Relaxed surfaces of ZnHf4N2 (R-3m)

Miller indices refer to the conventional cell with roughly a = 3.2 Å, c = 35.9 Å. A slab's termination, or an adsorbate's site, needn't be the most stable one. Unless it was free, the lattice is the bulk crystal's, which may come from another functional.

A (0 1 -1 17) slab (56 Hf, 28 N and 14 Zn atoms), relaxed in r2SCAN+rVV10:
98
Lattice="3.2132 0 0 0 39.5987 0 0 0 26.7796" pbc="T T F"
Zn 0 38.913 7.934
Hf 0 7.078 8.026
Hf 0 2.927 8.178
N 0 5.007 8.192
Hf 1.607 22.871 8.226
Hf 1.607 27.026 8.166
N 1.607 24.961 8.302
Hf 0 14.365 8.38
Hf 1.607 34.257 8.545
Hf 0 10.317 8.856
N 0 12.431 8.874
Hf 1.607 30.224 9.045
N 1.607 32.331 9.076
Zn 0 17.331 9.238
Zn 1.607 37.247 9.167
N 1.607 2.818 9.662
Hf 1.607 5.045 9.683
Hf 0 20.5 9.695
N 0 22.733 9.721
Hf 1.607 0.591 9.767
Hf 0 24.951 9.78
N 1.607 10.327 10.327
Hf 1.607 12.592 10.353
Hf 1.607 8.036 10.484
Zn 1.607 15.488 10.454
N 0 30.222 10.52
Hf 0 27.919 10.641
Hf 0 32.49 10.565
Zn 0 35.363 10.596
N 1.607 20.437 11.249
N 0 0.59 11.335
Hf 0 2.812 11.263
Hf 1.607 18.213 11.318
Hf 1.607 22.667 11.292
Hf 0 37.981 11.435
Hf 0 10.265 11.878
Hf 1.607 30.114 12.068
Hf 0 5.922 12.243
N 0 8.121 12.163
N 1.607 27.967 12.319
Hf 1.607 25.769 12.376
Zn 0 12.972 12.627
Hf 0 15.861 12.842
Zn 1.607 32.782 12.848
Hf 1.607 0.611 12.922
N 0 18.142 12.864
Hf 0 20.418 12.863
Hf 1.607 35.661 13.005
N 1.607 37.935 12.973
N 1.607 5.949 13.807
Hf 1.607 8.223 13.775
Hf 1.607 3.675 13.858
Zn 1.607 11.103 13.932
Hf 0 23.467 13.917
N 0 25.742 13.915
Hf 0 28.023 13.937
Zn 0 30.913 14.153
Hf 1.607 18.115 14.404
N 1.607 15.917 14.461
Hf 0 37.962 14.536
N 0 35.763 14.616
Hf 1.607 13.77 14.712
Hf 0 33.62 14.902
Hf 0 5.903 15.344
N 0 3.695 15.444
Hf 0 1.474 15.517
Hf 1.607 21.217 15.488
N 1.607 23.448 15.531
Hf 1.607 25.671 15.462
Hf 0 15.965 16.139
Zn 0 8.522 16.183
Hf 0 11.394 16.215
N 0 13.663 16.26
Zn 1.607 28.396 16.326
Hf 1.607 35.848 16.296
Hf 1.607 31.293 16.427
N 1.607 33.558 16.453
Hf 1.607 3.694 17.013
Hf 0 18.934 17
N 1.607 1.468 17.118
N 0 21.151 17.059
Hf 0 23.385 17.085
Hf 1.607 38.839 17.097
Zn 0 26.553 17.542
Zn 1.607 6.637 17.613
N 1.607 11.553 17.703
Hf 1.607 13.66 17.734
N 0 31.454 17.906
Hf 0 33.567 17.924
Hf 1.607 9.627 18.235
Hf 0 29.52 18.4
N 1.607 18.924 18.478
Hf 0 1.358 18.602
Hf 1.607 16.858 18.614
Hf 1.607 21.014 18.554
N 0 38.878 18.587
Zn 0 4.971 18.845
Hf 0 36.807 18.754

A (10-11) slab (32 Hf, 16 N and 8 Zn atoms), relaxed in r2SCAN+rVV10:
56
Lattice="3.2132 0 0 0 24.0184 0 0 0 26.0976" pbc="T T F"
Hf 1.607 2.71 7.986
Hf 0 19.195 8.014
Zn 0 0.457 8.14
Hf 1.607 8.043 8.193
N 1.607 20.512 8.528
N 0 3.941 8.705
N 0 9.234 8.91
Hf 0 13.631 8.887
N 1.607 15.042 9.215
Hf 0 21.849 9.375
Hf 1.607 5.246 9.671
Hf 0 16.6 9.842
Hf 1.607 10.473 9.905
Zn 1.607 0.194 10.162
Hf 0 2.645 10.597
Hf 1.607 19.373 10.59
Hf 0 7.8 10.787
Zn 0 12.303 11.242
N 0 20.777 11.339
Hf 1.607 14.438 11.372
N 1.607 3.954 11.482
N 1.607 9.054 11.75
N 0 15.806 11.984
Hf 1.607 22.098 12.098
Zn 0 0.435 12.508
Hf 0 5.177 12.464
Hf 1.607 17.13 12.722
Hf 0 10.156 12.783
Hf 1.607 2.713 13.314
Hf 0 19.757 13.376
Hf 1.607 7.692 13.634
Zn 1.607 12.433 13.59
Hf 0 14.79 13.999
N 1.607 21.081 14.114
N 0 3.815 14.347
N 0 8.915 14.615
Hf 0 22.449 14.725
N 1.607 16.11 14.759
Zn 1.607 0.566 14.856
Hf 1.607 5.069 15.311
Hf 1.607 10.224 15.501
Hf 0 17.514 15.507
Zn 0 12.675 15.936
Hf 0 2.396 16.193
Hf 1.607 20.287 16.255
Hf 0 7.623 16.426
Hf 1.607 15.038 16.723
N 0 21.845 16.883
N 1.607 3.634 17.188
Hf 1.607 23.257 17.21
N 1.607 8.928 17.393
N 0 16.376 17.57
Hf 0 4.826 17.905
Zn 1.607 12.412 17.958
Hf 0 10.159 18.112
Hf 1.607 17.693 18.084
